Relaxed structures: Sc4AgAl3

In Sc4AgAl3, every Sc atom was replaced by Ti, Y or Zr. Each began in the structure of Sc4AgAl3, and the atoms and the lattice relaxed within its symmetry.

Sc4AgAl3 (I4/mmm), relaxed in PBEsol (our DFT code):
{"group": "I4/mmm", "cell": {"a": 4.743, "c": 13.607}, "sites": [["Ag", "2a", 0, 0, 0], ["Al", "2b", 0, 0, 0.5], ["Al", "4e", 0, 0, 0.2493], ["Sc", "8g", 0, 0.5, 0.1251]]}

Sc4AgAl3 (I4/mmm), relaxed in LDA (VASP):
{"group": "I4/mmm", "cell": {"a": 4.688, "c": 13.501}, "sites": [["Ag", "2a", 0, 0, 0], ["Al", "2b", 0, 0, 0.5], ["Al", "4e", 0, 0, 0.2493], ["Sc", "8g", 0, 0.5, 0.1249]]}

Sc4AgAl3 (I4/mmm), relaxed in r2SCAN+D3(BJ)-ATM (our DFT code):
{"group": "I4/mmm", "cell": {"a": 4.764, "c": 13.641}, "sites": [["Ag", "2a", 0, 0, 0], ["Al", "2b", 0, 0, 0.5], ["Al", "4e", 0, 0, 0.2493], ["Sc", "8g", 0, 0.5, 0.1252]]}

Sc4AgAl3 (I4/mmm), relaxed in r2SCAN-L (VASP):
{"group": "I4/mmm", "cell": {"a": 4.772, "c": 13.652}, "sites": [["Ag", "2a", 0, 0, 0], ["Al", "2b", 0, 0, 0.5], ["Al", "4e", 0, 0, 0.2492], ["Sc", "8g", 0, 0.5, 0.1257]]}

Sc4AgAl3 (I4/mmm), relaxed in HISS (our DFT code):
{"group": "I4/mmm", "cell": {"a": 4.776, "c": 13.749}, "sites": [["Ag", "2a", 0, 0, 0], ["Al", "2b", 0, 0, 0.5], ["Al", "4e", 0, 0, 0.2491], ["Sc", "8g", 0, 0.5, 0.1257]]}

Sc4AgAl3 (I4/mmm), relaxed in HSE06 (our DFT code):
{"group": "I4/mmm", "cell": {"a": 4.769, "c": 13.835}, "sites": [["Ag", "2a", 0, 0, 0], ["Al", "2b", 0, 0, 0.5], ["Al", "4e", 0, 0, 0.2489], ["Sc", "8g", 0, 0.5, 0.1259]]}

Ti4AgAl3 (I4/mmm), relaxed in r2SCAN (our DFT code):
{"group": "I4/mmm", "cell": {"a": 3.928, "c": 16.776}, "sites": [["Ag", "2a", 0, 0, 0], ["Al", "2b", 0, 0, 0.5], ["Al", "4e", 0, 0, 0.2498], ["Ti", "8g", 0, 0.5, 0.1302]]}

Ti4AgAl3 (I4/mmm), relaxed in PBEsol (our DFT code):
{"group": "I4/mmm", "cell": {"a": 3.896, "c": 16.707}, "sites": [["Ag", "2a", 0, 0, 0], ["Al", "2b", 0, 0, 0.5], ["Al", "4e", 0, 0, 0.2499], ["Ti", "8g", 0, 0.5, 0.1303]]}

Ti4AgAl3 (I4/mmm), relaxed in LDA (VASP):
{"group": "I4/mmm", "cell": {"a": 3.853, "c": 16.582}, "sites": [["Ag", "2a", 0, 0, 0], ["Al", "2b", 0, 0, 0.5], ["Al", "4e", 0, 0, 0.2499], ["Ti", "8g", 0, 0.5, 0.1303]]}

Ti4AgAl3 (I4/mmm), relaxed in r2SCAN+D3(BJ)-ATM (our DFT code):
{"group": "I4/mmm", "cell": {"a": 3.908, "c": 16.734}, "sites": [["Ag", "2a", 0, 0, 0], ["Al", "2b", 0, 0, 0.5], ["Al", "4e", 0, 0, 0.2498], ["Ti", "8g", 0, 0.5, 0.1303]]}

Ti4AgAl3 (I4/mmm), relaxed in r2SCAN-L (VASP):
{"group": "I4/mmm", "cell": {"a": 3.931, "c": 16.717}, "sites": [["Ag", "2a", 0, 0, 0], ["Al", "2b", 0, 0, 0.5], ["Al", "4e", 0, 0, 0.2498], ["Ti", "8g", 0, 0.5, 0.1305]]}

Ti4AgAl3 (I4/mmm), relaxed in HISS (our DFT code):
{"group": "I4/mmm", "cell": {"a": 3.948, "c": 16.581}, "sites": [["Ag", "2a", 0, 0, 0], ["Al", "2b", 0, 0, 0.5], ["Al", "4e", 0, 0, 0.2496], ["Ti", "8g", 0, 0.5, 0.1285]]}

Ti4AgAl3 (I4/mmm), relaxed in HSE06 (our DFT code):
{"group": "I4/mmm", "cell": {"a": 3.942, "c": 16.651}, "sites": [["Ag", "2a", 0, 0, 0], ["Al", "2b", 0, 0, 0.5], ["Al", "4e", 0, 0, 0.2496], ["Ti", "8g", 0, 0.5, 0.1293]]}

Y4AgAl3 (I4/mmm), relaxed in PBEsol (our DFT code):
{"group": "I4/mmm", "cell": {"a": 5.042, "c": 14.463}, "sites": [["Ag", "2a", 0, 0, 0], ["Al", "2b", 0, 0, 0.5], ["Al", "4e", 0, 0, 0.2492], ["Y", "8g", 0, 0.5, 0.1251]]}

Y4AgAl3 (I4/mmm), relaxed in LDA (VASP):
{"group": "I4/mmm", "cell": {"a": 4.991, "c": 14.335}, "sites": [["Ag", "2a", 0, 0, 0], ["Al", "2b", 0, 0, 0.5], ["Al", "4e", 0, 0, 0.2493], ["Y", "8g", 0, 0.5, 0.1249]]}

Y4AgAl3 (I4/mmm), relaxed in r2SCAN+D3(BJ)-ATM (our DFT code):
{"group": "I4/mmm", "cell": {"a": 5.072, "c": 14.58}, "sites": [["Ag", "2a", 0, 0, 0], ["Al", "2b", 0, 0, 0.5], ["Al", "4e", 0, 0, 0.249], ["Y", "8g", 0, 0.5, 0.1253]]}

Y4AgAl3 (I4/mmm), relaxed in r2SCAN-L (VASP):
{"group": "I4/mmm", "cell": {"a": 5.079, "c": 14.567}, "sites": [["Ag", "2a", 0, 0, 0], ["Al", "2b", 0, 0, 0.5], ["Al", "4e", 0, 0, 0.2492], ["Y", "8g", 0, 0.5, 0.1258]]}

Y4AgAl3 (I4/mmm), relaxed in HISS (our DFT code):
{"group": "I4/mmm", "cell": {"a": 5.085, "c": 14.686}, "sites": [["Ag", "2a", 0, 0, 0], ["Al", "2b", 0, 0, 0.5], ["Al", "4e", 0, 0, 0.2487], ["Y", "8g", 0, 0.5, 0.1262]]}

Y4AgAl3 (I4/mmm), relaxed in HSE06 (our DFT code):
{"group": "I4/mmm", "cell": {"a": 5.091, "c": 14.669}, "sites": [["Ag", "2a", 0, 0, 0], ["Al", "2b", 0, 0, 0.5], ["Al", "4e", 0, 0, 0.2488], ["Y", "8g", 0, 0.5, 0.1261]]}

Zr4AgAl3 (I4/mmm), relaxed in PBEsol (our DFT code):
{"group": "I4/mmm", "cell": {"a": 4.238, "c": 16.74}, "sites": [["Ag", "2a", 0, 0, 0], ["Al", "2b", 0, 0, 0.5], ["Al", "4e", 0, 0, 0.2496], ["Zr", "8g", 0, 0.5, 0.1277]]}

Zr4AgAl3 (I4/mmm), relaxed in LDA (VASP):
{"group": "I4/mmm", "cell": {"a": 4.201, "c": 16.651}, "sites": [["Ag", "2a", 0, 0, 0], ["Al", "2b", 0, 0, 0.5], ["Al", "4e", 0, 0, 0.2496], ["Zr", "8g", 0, 0.5, 0.1276]]}

Zr4AgAl3 (I4/mmm), relaxed in r2SCAN+D3(BJ)-ATM (our DFT code):
{"group": "I4/mmm", "cell": {"a": 4.276, "c": 16.715}, "sites": [["Ag", "2a", 0, 0, 0], ["Al", "2b", 0, 0, 0.5], ["Al", "4e", 0, 0, 0.2496], ["Zr", "8g", 0, 0.5, 0.1273]]}

Zr4AgAl3 (I4/mmm), relaxed in r2SCAN-L (VASP):
{"group": "I4/mmm", "cell": {"a": 4.298, "c": 16.722}, "sites": [["Ag", "2a", 0, 0, 0], ["Al", "2b", 0, 0, 0.5], ["Al", "4e", 0, 0, 0.2496], ["Zr", "8g", 0, 0.5, 0.1279]]}

Zr4AgAl3 (I4/mmm), relaxed in HISS (our DFT code):
{"group": "I4/mmm", "cell": {"a": 4.274, "c": 16.942}, "sites": [["Ag", "2a", 0, 0, 0], ["Al", "2b", 0, 0, 0.5], ["Al", "4e", 0, 0, 0.2496], ["Zr", "8g", 0, 0.5, 0.1288]]}

Zr4AgAl3 (I4/mmm), relaxed in HSE06 (our DFT code):
{"group": "I4/mmm", "cell": {"a": 4.264, "c": 17.006}, "sites": [["Ag", "2a", 0, 0, 0], ["Al", "2b", 0, 0, 0.5], ["Al", "4e", 0, 0, 0.2496], ["Zr", "8g", 0, 0.5, 0.1291]]}

Ti4AgAl3 (I4/mmm), held on the lattice of Sc4AgAl3, relaxed in r2SCAN (our DFT code):
{"group": "I4/mmm", "cell": {"a": 4.786, "c": 13.7}, "sites": [["Ag", "2a", 0, 0, 0], ["Al", "2b", 0, 0, 0.5], ["Al", "4e", 0, 0, 0.2488], ["Ti", "8g", 0, 0.5, 0.1258]]}

Ti4AgAl3 (I4/mmm), held on the lattice of Sc4AgAl3, relaxed in PBEsol (our DFT code):
{"group": "I4/mmm", "cell": {"a": 4.743, "c": 13.607}, "sites": [["Ag", "2a", 0, 0, 0], ["Al", "2b", 0, 0, 0.5], ["Al", "4e", 0, 0, 0.2487], ["Ti", "8g", 0, 0.5, 0.125]]}

Ti4AgAl3 (I4/mmm), held on the lattice of Sc4AgAl3, relaxed in LDA (VASP):
{"group": "I4/mmm", "cell": {"a": 4.688, "c": 13.498}, "sites": [["Ag", "2a", 0, 0, 0], ["Al", "2b", 0, 0, 0.5], ["Al", "4e", 0, 0, 0.2486], ["Ti", "8g", 0, 0.5, 0.1245]]}

Ti4AgAl3 (I4/mmm), held on the lattice of Sc4AgAl3, relaxed in r2SCAN+D3(BJ)-ATM (our DFT code):
{"group": "I4/mmm", "cell": {"a": 4.764, "c": 13.644}, "sites": [["Ag", "2a", 0, 0, 0], ["Al", "2b", 0, 0, 0.5], ["Al", "4e", 0, 0, 0.2488], ["Ti", "8g", 0, 0.5, 0.1256]]}

Ti4AgAl3 (I4/mmm), held on the lattice of Sc4AgAl3, relaxed in r2SCAN-L (VASP):
{"group": "I4/mmm", "cell": {"a": 4.772, "c": 13.65}, "sites": [["Ag", "2a", 0, 0, 0], ["Al", "2b", 0, 0, 0.5], ["Al", "4e", 0, 0, 0.2488], ["Ti", "8g", 0, 0.5, 0.1265]]}

Ti4AgAl3 (I4/mmm), held on the lattice of Sc4AgAl3, relaxed in HISS (our DFT code):
{"group": "I4/mmm", "cell": {"a": 4.779, "c": 13.732}, "sites": [["Ag", "2a", 0, 0, 0], ["Al", "2b", 0, 0, 0.5], ["Al", "4e", 0, 0, 0.2491], ["Ti", "8g", 0, 0.5, 0.1286]]}

Ti4AgAl3 (I4/mmm), held on the lattice of Sc4AgAl3, relaxed in HSE06 (our DFT code):
{"group": "I4/mmm", "cell": {"a": 4.775, "c": 13.804}, "sites": [["Ag", "2a", 0, 0, 0], ["Al", "2b", 0, 0, 0.5], ["Al", "4e", 0, 0, 0.2488], ["Ti", "8g", 0, 0.5, 0.1273]]}
